Relaxed structures from a DFT study of In on Si's site at the antiphase boundary on (110) in SiC (F-43m)

They can include metastable forms and reference structures, such as a clean host or a free molecule. Learned potentials proposed many of the starting structures, and made any amorphous part.

A guest at one site (C176InSi175, charge -1), relaxed in r2SCAN:
352
Lattice="6.1609 -8.7129 0 6.1609 8.7129 0 0 0 34.0665" pbc="T T T"
Si 7.701 -6.33 0.646
Si 4.623 -6.329 0.67
C 6.162 -5.24 0.667
Si 1.54 -1.974 0.665
Si 4.621 -1.976 0.666
Si 7.701 -1.974 0.674
Si 10.78 -1.976 0.666
C 3.081 -0.886 0.661
C 6.161 -0.883 0.672
C 9.241 -0.883 0.672
Si 4.618 2.384 0.67
Si 7.701 2.384 0.67
C 3.078 3.473 0.667
C 6.16 3.471 0.669
C 9.242 3.471 0.669
C 6.16 7.827 0.661
Si 6.165 -8.502 2.209
Si 6.164 -4.155 2.226
Si 9.238 -4.155 2.226
Si 3.083 -4.15 2.219
C 4.627 -3.07 2.188
C 7.701 -3.061 2.203
Si 3.076 0.21 2.209
Si 6.159 0.211 2.223
Si 9.242 0.211 2.223
C 1.54 1.302 2.151
C 4.619 1.299 2.2
C 7.701 1.299 2.2
C 10.783 1.299 2.2
Si 6.158 4.563 2.219
C 4.614 5.643 2.188
C 7.701 5.647 2.192
Si 4.626 -6.324 3.744
Si 7.701 -6.347 3.712
Si 1.54 -1.969 3.724
Si 4.62 -1.971 3.716
Si 7.701 -1.97 3.744
Si 10.782 -1.971 3.716
C 3.096 -0.903 3.735
Si 4.615 2.389 3.744
Si 7.701 2.388 3.74
C 6.145 7.809 3.735
C 6.162 -5.238 3.781
C 6.16 -0.881 3.768
C 9.241 -0.881 3.768
C 3.079 3.475 3.781
C 6.161 3.474 3.77
C 9.241 3.474 3.77
C 1.54 1.145 5.049
C 4.605 -3.035 5.227
C 7.701 1.294 5.25
C 4.636 5.678 5.227
C 7.701 5.66 5.243
Si 6.164 -8.519 5.291
Si 3.078 -4.135 5.325
Si 6.138 -4.119 5.346
Si 9.264 -4.119 5.346
C 7.701 -3.056 5.256
Si 3.077 0.193 5.291
Si 6.155 0.218 5.328
Si 9.247 0.218 5.328
C 4.615 1.301 5.257
C 10.787 1.301 5.257
Si 6.163 4.578 5.325
In 7.701 -6.353 6.784
Si 4.602 -6.305 6.784
Si 1.54 -1.978 6.776
Si 4.616 -1.98 6.77
Si 7.701 -1.978 6.779
Si 10.786 -1.98 6.77
Si 4.638 2.408 6.784
Si 7.701 2.376 6.776
C 5.983 -5.089 6.932
C 3.08 -0.891 6.91
C 6.159 -0.886 6.909
C 9.243 -0.886 6.909
C 6.19 3.468 6.904
C 9.212 3.468 6.904
C 3.258 3.624 6.932
C 6.161 7.822 6.91
C 6.142 -4.516 8.432
C 3.098 -0.24 8.42
C 6.158 -0.201 8.399
C 9.244 -0.201 8.399
C 3.1 4.197 8.432
C 6.162 4.156 8.394
C 9.24 4.156 8.394
C 6.143 8.473 8.419
Si 7.701 -3.454 8.538
Si 4.614 -3.446 8.539
Si 4.611 0.893 8.52
Si 7.701 0.889 8.522
Si 10.791 0.893 8.52
Si 7.701 5.249 8.524
Si 4.627 5.267 8.539
Si 1.54 0.819 8.609
Si 6.164 -5.654 9.979
Si 3.086 -1.313 9.989
Si 6.156 -1.301 9.979
Si 9.246 -1.301 9.979
Si 3.077 3.059 9.979
Si 6.159 3.054 9.971
Si 9.244 3.054 9.971
Si 6.156 7.4 9.989
C 4.616 -2.381 10.077
C 7.701 -2.374 10.066
C 1.54 1.97 10.095
C 4.618 1.973 10.055
C 7.701 1.973 10.052
C 10.784 1.973 10.055
C 4.625 6.332 10.077
C 7.701 6.325 10.06
C 6.163 -4.563 11.544
C 3.079 -0.205 11.542
C 6.16 -0.202 11.536
C 9.243 -0.202 11.536
C 3.078 4.15 11.543
C 6.16 4.147 11.535
C 9.243 4.147 11.535
C 6.163 8.508 11.542
Si 4.623 -3.479 11.571
Si 7.701 -3.474 11.568
Si 1.54 0.884 11.588
Si 4.618 0.883 11.564
Si 7.701 0.883 11.563
Si 10.785 0.883 11.564
Si 4.618 5.234 11.571
Si 7.701 5.234 11.565
Si 6.163 -5.655 13.088
C 4.621 -2.386 13.109
C 7.701 -2.384 13.107
Si 3.081 -1.299 13.084
Si 6.16 -1.297 13.082
Si 9.242 -1.297 13.082
C 1.54 1.971 13.125
C 4.619 1.971 13.105
C 7.701 1.97 13.103
C 10.783 1.971 13.105
Si 3.078 3.058 13.088
Si 6.16 3.057 13.081
Si 9.242 3.057 13.081
C 4.621 6.326 13.109
C 7.701 6.325 13.104
Si 6.161 7.414 13.084
C 6.161 -4.562 14.636
Si 4.621 -3.473 14.635
Si 7.701 -3.472 14.635
C 3.08 -0.208 14.635
C 6.161 -0.206 14.632
C 9.242 -0.206 14.632
Si 1.54 0.882 14.643
Si 4.62 0.883 14.633
Si 7.701 0.883 14.632
Si 10.783 0.883 14.633
C 6.161 4.149 14.631
C 9.242 4.149 14.631
C 3.08 4.151 14.635
Si 4.62 5.239 14.635
Si 7.701 5.238 14.633
C 6.161 8.505 14.635
Si 6.162 -5.653 16.173
C 4.621 -2.385 16.177
C 7.701 -2.384 16.176
Si 3.081 -1.297 16.172
Si 6.161 -1.296 16.17
Si 9.242 -1.296 16.17
C 1.54 1.971 16.182
C 4.62 1.971 16.175
C 7.701 1.971 16.174
C 10.782 1.971 16.175
Si 3.08 3.06 16.173
Si 6.161 3.06 16.169
Si 9.242 3.06 16.169
C 4.621 6.327 16.177
C 7.701 6.327 16.175
Si 6.161 7.415 16.172
C 6.161 -4.563 17.719
Si 4.621 -3.473 17.708
Si 7.701 -3.473 17.708
C 3.081 -0.207 17.719
C 6.161 -0.206 17.718
C 9.242 -0.206 17.718
Si 1.54 0.883 17.711
Si 4.621 0.883 17.707
Si 7.701 0.883 17.707
Si 10.782 0.883 17.707
C 6.161 4.15 17.717
C 9.242 4.15 17.717
C 3.081 4.15 17.719
Si 4.621 5.239 17.708
Si 7.701 5.239 17.707
C 6.161 8.506 17.719
C 4.621 -2.385 19.244
C 7.701 -2.385 19.244
C 1.54 1.971 19.246
C 4.621 1.971 19.244
C 7.701 1.971 19.243
C 10.782 1.971 19.244
C 4.621 6.327 19.244
C 7.701 6.327 19.244
Si 6.161 -5.654 19.259
Si 3.081 -1.298 19.258
Si 6.161 -1.297 19.258
Si 9.242 -1.297 19.258
Si 3.08 3.059 19.259
Si 6.161 3.059 19.257
Si 9.242 3.059 19.257
Si 6.161 7.415 19.258
C 6.161 -4.561 20.812
Si 4.621 -3.474 20.774
Si 7.701 -3.474 20.774
C 3.081 -0.205 20.812
C 6.161 -0.204 20.811
C 9.242 -0.204 20.811
Si 1.54 0.882 20.775
Si 4.621 0.882 20.774
Si 7.701 0.882 20.774
Si 10.782 0.882 20.774
C 3.081 4.152 20.812
C 6.161 4.152 20.811
C 9.242 4.152 20.811
Si 4.621 5.239 20.774
Si 7.701 5.238 20.774
C 6.161 8.508 20.812
C 4.621 -2.383 22.288
C 7.701 -2.382 22.288
C 1.54 1.974 22.288
C 4.621 1.974 22.288
C 7.701 1.974 22.288
C 10.782 1.974 22.288
C 4.621 6.33 22.288
C 7.701 6.33 22.287
Si 6.161 -5.657 22.361
Si 3.081 -1.301 22.361
Si 6.161 -1.301 22.361
Si 9.242 -1.301 22.361
Si 3.081 3.056 22.361
Si 6.161 3.055 22.361
Si 9.242 3.055 22.361
Si 6.161 7.412 22.361
Si 4.621 -3.464 23.811
Si 7.701 -3.464 23.811
Si 1.54 0.892 23.811
Si 4.621 0.892 23.811
Si 7.701 0.892 23.811
Si 10.782 0.892 23.811
Si 4.621 5.249 23.811
Si 7.701 5.248 23.811
C 6.161 -4.558 23.941
C 3.081 -0.202 23.94
C 6.161 -0.202 23.941
C 9.242 -0.202 23.941
C 3.081 4.155 23.941
C 6.161 4.155 23.941
C 9.242 4.155 23.941
C 6.161 8.511 23.94
C 6.161 -5.246 25.426
C 3.08 -0.89 25.425
C 6.161 -0.89 25.426
C 9.241 -0.89 25.426
C 3.08 3.467 25.426
C 6.161 3.466 25.426
C 9.241 3.466 25.426
C 6.161 7.823 25.425
Si 4.621 -6.34 25.557
Si 7.701 -6.34 25.556
Si 1.54 -1.984 25.557
Si 4.621 -1.984 25.557
Si 7.701 -1.983 25.557
Si 10.782 -1.984 25.557
Si 4.621 2.373 25.557
Si 7.701 2.373 25.557
Si 6.161 -8.503 27.006
Si 3.08 -4.147 27.007
Si 6.161 -4.147 27.007
Si 9.241 -4.147 27.007
Si 3.08 0.209 27.006
Si 6.161 0.21 27.008
Si 9.241 0.21 27.008
Si 6.161 4.566 27.007
C 4.621 -3.065 27.078
C 7.701 -3.065 27.079
C 1.54 1.291 27.076
C 4.62 1.291 27.079
C 7.701 1.291 27.079
C 10.782 1.291 27.079
C 4.621 5.648 27.078
C 7.701 5.647 27.078
Si 4.621 -6.33 28.594
Si 7.701 -6.33 28.591
C 6.161 -5.243 28.554
Si 1.54 -1.974 28.593
Si 4.62 -1.974 28.594
Si 7.701 -1.974 28.595
Si 10.782 -1.974 28.594
C 3.08 -0.887 28.553
C 6.161 -0.887 28.556
C 9.241 -0.887 28.556
Si 4.62 2.383 28.594
Si 7.701 2.382 28.595
C 3.08 3.47 28.554
C 6.161 3.469 28.555
C 9.241 3.469 28.555
C 6.161 7.826 28.553
Si 6.161 -8.507 30.108
Si 3.08 -4.151 30.111
Si 6.161 -4.15 30.11
Si 9.241 -4.15 30.11
C 4.621 -3.063 30.122
C 7.701 -3.062 30.124
Si 3.08 0.206 30.108
Si 6.161 0.206 30.112
Si 9.241 0.206 30.112
C 1.54 1.294 30.116
C 4.62 1.294 30.123
C 7.701 1.294 30.124
C 10.782 1.294 30.123
Si 6.161 4.562 30.111
C 7.701 5.65 30.122
C 4.62 5.65 30.122
C 6.161 -5.24 31.648
C 3.08 -0.886 31.645
C 3.08 3.472 31.648
C 6.161 3.471 31.649
C 9.241 3.471 31.649
C 6.16 7.827 31.645
Si 4.621 -6.331 31.662
Si 7.701 -6.331 31.652
Si 1.54 -1.975 31.659
Si 4.62 -1.974 31.659
Si 7.701 -1.974 31.663
Si 10.782 -1.974 31.659
C 6.161 -0.884 31.65
C 9.241 -0.884 31.65
Si 4.62 2.382 31.662
Si 7.701 2.382 31.662
Si 6.161 -8.508 33.193
Si 3.081 -4.151 33.198
Si 6.161 -4.15 33.199
Si 9.241 -4.15 33.199
C 4.621 -3.062 33.189
C 7.701 -3.061 33.195
Si 3.079 0.205 33.193
Si 6.16 0.206 33.201
Si 9.242 0.206 33.201
C 1.54 1.293 33.174
C 4.62 1.294 33.193
C 7.701 1.294 33.194
C 10.782 1.294 33.193
Si 6.16 4.562 33.198
C 7.701 5.649 33.19
C 4.62 5.651 33.189

A guest at one site (C176InSi175, charge -1), relaxed in r2SCAN:
352
Lattice="6.1609 -8.7129 0 6.1609 8.7129 0 0 0 34.0665" pbc="T T T"
C 6.161 7.837 0.617
Si 4.623 -6.331 0.665
Si 7.699 -6.331 0.665
C 6.161 -5.237 0.667
Si 1.537 -1.968 0.653
Si 4.62 -1.968 0.669
Si 7.702 -1.968 0.669
Si 10.785 -1.968 0.653
C 3.08 -0.878 0.667
C 6.161 -0.878 0.67
C 9.242 -0.878 0.667
Si 4.619 2.385 0.666
Si 7.703 2.385 0.666
C 3.075 3.469 0.658
C 6.161 3.472 0.662
C 9.247 3.469 0.658
Si 6.161 -8.516 2.178
Si 3.078 -4.143 2.2
Si 6.161 -4.146 2.22
Si 9.244 -4.143 2.2
C 4.622 -3.056 2.195
C 7.7 -3.056 2.195
Si 3.077 0.214 2.222
Si 6.161 0.214 2.223
Si 9.245 0.214 2.222
C 1.54 1.302 2.196
C 4.621 1.302 2.2
C 7.701 1.302 2.2
C 10.782 1.302 2.196
Si 6.161 4.571 2.207
C 4.608 5.639 2.165
C 7.714 5.639 2.165
C 6.161 7.715 3.566
Si 4.594 -6.3 3.732
Si 7.729 -6.3 3.732
Si 1.537 -1.982 3.699
Si 4.617 -1.967 3.736
Si 7.705 -1.967 3.736
Si 10.785 -1.983 3.699
Si 4.626 2.4 3.737
Si 7.697 2.4 3.737
C 6.161 -5.236 3.768
C 3.08 -0.88 3.768
C 6.161 -0.883 3.771
C 9.243 -0.88 3.768
C 3.1 3.509 3.751
C 6.161 3.49 3.765
C 9.222 3.509 3.751
C 4.65 1.304 5.25
C 7.672 1.304 5.25
C 1.718 1.424 5.246
C 10.604 1.424 5.246
Si 3.07 -4.13 5.331
Si 6.161 -4.144 5.326
Si 9.252 -4.13 5.331
C 4.62 -3.058 5.252
C 7.702 -3.058 5.252
Si 3.107 0.241 5.321
Si 6.161 0.22 5.326
Si 9.215 0.241 5.321
Si 6.161 4.585 5.326
C 4.629 5.672 5.252
C 7.693 5.672 5.252
In 6.161 -8.55 5.371
Si 4.594 -6.319 6.779
Si 7.728 -6.319 6.779
Si 1.568 -2.012 6.82
Si 4.616 -1.979 6.779
Si 7.706 -1.979 6.779
Si 10.754 -2.011 6.82
Si 4.624 2.383 6.778
Si 7.698 2.383 6.778
C 6.161 -5.246 6.907
C 3.082 -0.876 6.905
C 6.161 -0.892 6.912
C 9.239 -0.876 6.904
C 3.089 3.489 6.94
C 6.161 3.477 6.912
C 9.232 3.489 6.941
C 6.161 7.637 7.162
C 6.161 -4.56 8.4
C 3.079 -0.201 8.402
C 6.161 -0.202 8.4
C 9.242 -0.201 8.402
C 3.071 4.139 8.436
C 9.25 4.139 8.436
C 6.161 4.169 8.397
Si 4.618 -3.469 8.531
Si 7.703 -3.469 8.531
Si 1.529 0.887 8.533
Si 4.618 0.893 8.524
Si 7.703 0.893 8.524
Si 10.792 0.887 8.533
Si 4.592 5.234 8.545
Si 7.729 5.234 8.545
C 6.161 8.49 8.498
Si 6.16 -5.664 9.979
Si 3.078 -1.303 9.978
Si 6.16 -1.302 9.977
Si 9.243 -1.303 9.978
Si 3.072 3.042 9.989
Si 9.248 3.042 9.989
Si 6.16 3.059 9.974
Si 6.16 7.41 10.037
C 4.621 -2.383 10.059
C 7.7 -2.383 10.059
C 1.536 1.964 10.07
C 4.622 1.971 10.058
C 7.699 1.971 10.058
C 10.785 1.964 10.07
C 4.621 6.328 10.071
C 7.7 6.328 10.071
C 6.16 -4.564 11.537
C 3.08 -0.207 11.538
C 6.16 -0.207 11.537
C 9.24 -0.207 11.538
C 3.079 4.147 11.543
C 6.16 4.148 11.538
C 9.242 4.147 11.543
Si 4.62 -3.477 11.567
Si 7.7 -3.477 11.567
Si 1.537 0.876 11.577
Si 4.621 0.88 11.566
Si 7.7 0.88 11.566
Si 10.784 0.876 11.577
Si 4.619 5.234 11.572
Si 7.702 5.234 11.572
C 6.16 8.503 11.58
Si 6.16 -5.656 13.085
C 4.62 -2.388 13.106
C 7.7 -2.388 13.106
Si 3.08 -1.3 13.084
Si 6.16 -1.3 13.082
Si 9.241 -1.3 13.084
C 1.54 1.97 13.112
C 4.62 1.969 13.105
C 7.701 1.969 13.105
C 10.781 1.97 13.112
Si 3.079 3.057 13.087
Si 6.16 3.056 13.083
Si 9.242 3.057 13.087
C 4.619 6.323 13.113
C 7.702 6.323 13.113
Si 6.16 7.41 13.106
C 6.16 -4.564 14.633
Si 4.62 -3.475 14.635
Si 7.701 -3.475 14.634
C 3.08 -0.208 14.633
C 6.16 -0.208 14.631
C 9.241 -0.208 14.633
Si 1.539 0.881 14.639
Si 4.62 0.881 14.634
Si 7.701 0.881 14.634
Si 10.782 0.881 14.639
C 3.079 4.148 14.636
C 6.16 4.147 14.633
C 9.241 4.148 14.636
Si 4.619 5.236 14.638
Si 7.701 5.236 14.638
C 6.16 8.504 14.647
Si 6.16 -5.654 16.172
C 4.62 -2.386 16.175
C 7.701 -2.386 16.175
Si 3.08 -1.298 16.172
Si 6.16 -1.298 16.17
Si 9.241 -1.298 16.172
C 1.54 1.97 16.178
C 4.62 1.969 16.175
C 7.701 1.969 16.175
C 10.781 1.97 16.178
Si 3.08 3.058 16.173
Si 6.16 3.058 16.171
Si 9.241 3.058 16.173
C 4.62 6.326 16.178
C 7.701 6.326 16.178
Si 6.16 7.414 16.179
C 6.16 -4.563 17.718
Si 4.62 -3.474 17.708
Si 7.701 -3.474 17.708
C 3.08 -0.207 17.718
C 6.16 -0.207 17.717
C 9.241 -0.207 17.718
Si 1.539 0.882 17.71
Si 4.62 0.882 17.708
Si 7.701 0.882 17.708
Si 10.781 0.882 17.71
C 3.08 4.149 17.719
C 6.16 4.148 17.718
C 9.241 4.149 17.719
Si 4.62 5.238 17.71
Si 7.701 5.238 17.709
C 6.16 8.505 17.723
C 4.62 -2.386 19.243
C 7.701 -2.386 19.243
C 1.54 1.971 19.244
C 4.62 1.97 19.243
C 7.701 1.97 19.243
C 10.781 1.971 19.244
C 4.62 6.327 19.244
C 7.701 6.327 19.244
Si 6.16 -5.654 19.258
Si 3.08 -1.298 19.258
Si 6.16 -1.298 19.257
Si 9.241 -1.298 19.258
Si 3.08 3.058 19.258
Si 6.16 3.058 19.258
Si 9.241 3.058 19.258
Si 6.16 7.414 19.261
C 6.16 -4.561 20.811
Si 4.62 -3.474 20.774
Si 7.701 -3.474 20.774
C 3.08 -0.205 20.81
C 6.16 -0.205 20.81
C 9.241 -0.205 20.811
Si 1.54 0.882 20.774
Si 4.62 0.882 20.774
Si 7.701 0.882 20.774
Si 10.781 0.882 20.774
C 3.08 4.152 20.811
C 6.16 4.151 20.81
C 9.241 4.152 20.811
Si 4.62 5.238 20.774
Si 7.701 5.238 20.774
C 6.16 8.508 20.812
C 4.62 -2.383 22.286
C 7.701 -2.383 22.286
C 1.54 1.974 22.286
C 4.62 1.974 22.286
C 7.701 1.974 22.286
C 10.781 1.974 22.286
C 4.62 6.33 22.286
C 7.701 6.33 22.286
Si 6.16 -5.657 22.36
Si 3.08 -1.301 22.36
Si 6.16 -1.301 22.36
Si 9.241 -1.301 22.36
Si 3.08 3.055 22.36
Si 6.16 3.055 22.36
Si 9.241 3.055 22.36
Si 6.16 7.412 22.361
Si 4.62 -3.464 23.81
Si 7.701 -3.464 23.81
Si 1.54 0.893 23.81
Si 4.62 0.892 23.81
Si 7.701 0.892 23.81
Si 10.781 0.892 23.81
Si 4.62 5.249 23.81
Si 7.701 5.249 23.81
C 6.16 -4.558 23.939
C 3.08 -0.201 23.939
C 6.16 -0.202 23.939
C 9.241 -0.201 23.939
C 3.08 4.155 23.938
C 6.16 4.155 23.939
C 9.241 4.155 23.938
C 6.16 8.511 23.938
C 6.161 -5.245 25.424
C 3.08 -0.889 25.423
C 6.161 -0.889 25.424
C 9.241 -0.889 25.423
C 3.08 3.467 25.423
C 6.161 3.467 25.423
C 9.241 3.467 25.423
C 6.161 7.824 25.421
Si 4.621 -6.339 25.555
Si 7.701 -6.339 25.555
Si 1.54 -1.983 25.554
Si 4.621 -1.983 25.556
Si 7.701 -1.983 25.556
Si 10.782 -1.983 25.554
Si 4.621 2.373 25.555
Si 7.701 2.373 25.555
Si 6.161 -8.502 27.001
Si 3.081 -4.146 27.004
Si 6.161 -4.146 27.005
Si 9.242 -4.146 27.004
Si 3.08 0.211 27.005
Si 6.161 0.21 27.006
Si 9.242 0.211 27.005
Si 6.161 4.566 27.004
C 4.621 -3.064 27.077
C 7.701 -3.064 27.077
C 1.54 1.293 27.075
C 4.621 1.292 27.076
C 7.701 1.292 27.076
C 10.782 1.293 27.075
C 4.621 5.648 27.074
C 7.701 5.648 27.074
C 6.161 7.827 28.545
Si 4.621 -6.328 28.59
Si 7.701 -6.328 28.59
C 6.161 -5.241 28.552
Si 1.54 -1.973 28.589
Si 4.621 -1.972 28.592
Si 7.701 -1.972 28.593
Si 10.782 -1.973 28.589
C 3.08 -0.886 28.552
C 6.161 -0.886 28.553
C 9.242 -0.886 28.552
Si 4.621 2.384 28.592
Si 7.701 2.384 28.592
C 3.081 3.471 28.551
C 6.161 3.47 28.551
C 9.242 3.471 28.551
Si 6.161 -8.505 30.098
Si 3.081 -4.149 30.106
Si 6.161 -4.148 30.109
Si 9.242 -4.149 30.106
C 4.621 -3.06 30.12
C 7.701 -3.06 30.12
Si 3.08 0.208 30.108
Si 6.161 0.208 30.11
Si 9.242 0.208 30.108
C 1.54 1.296 30.117
C 4.621 1.295 30.12
C 7.702 1.295 30.12
C 10.782 1.296 30.117
Si 6.161 4.564 30.106
C 4.621 5.651 30.115
C 7.702 5.651 30.115
C 6.161 -5.238 31.646
C 3.08 -0.883 31.645
C 6.161 -0.883 31.648
C 9.242 -0.883 31.645
C 3.08 3.474 31.643
C 6.161 3.473 31.644
C 9.242 3.474 31.643
C 6.161 7.829 31.627
Si 4.621 -6.328 31.656
Si 7.701 -6.328 31.656
Si 1.54 -1.973 31.652
Si 4.62 -1.972 31.66
Si 7.702 -1.972 31.66
Si 10.782 -1.973 31.652
Si 4.62 2.384 31.658
Si 7.702 2.384 31.658
Si 6.161 -8.505 33.17
Si 3.081 -4.15 33.193
Si 6.161 -4.148 33.198
Si 9.241 -4.15 33.193
C 4.621 -3.058 33.191
C 7.701 -3.058 33.191
Si 3.079 0.209 33.195
Si 6.161 0.209 33.197
Si 9.243 0.209 33.195
C 1.539 1.297 33.183
C 4.62 1.296 33.19
C 7.702 1.296 33.189
C 10.783 1.297 33.183
Si 6.161 4.564 33.192
C 4.62 5.651 33.181
C 7.702 5.651 33.181
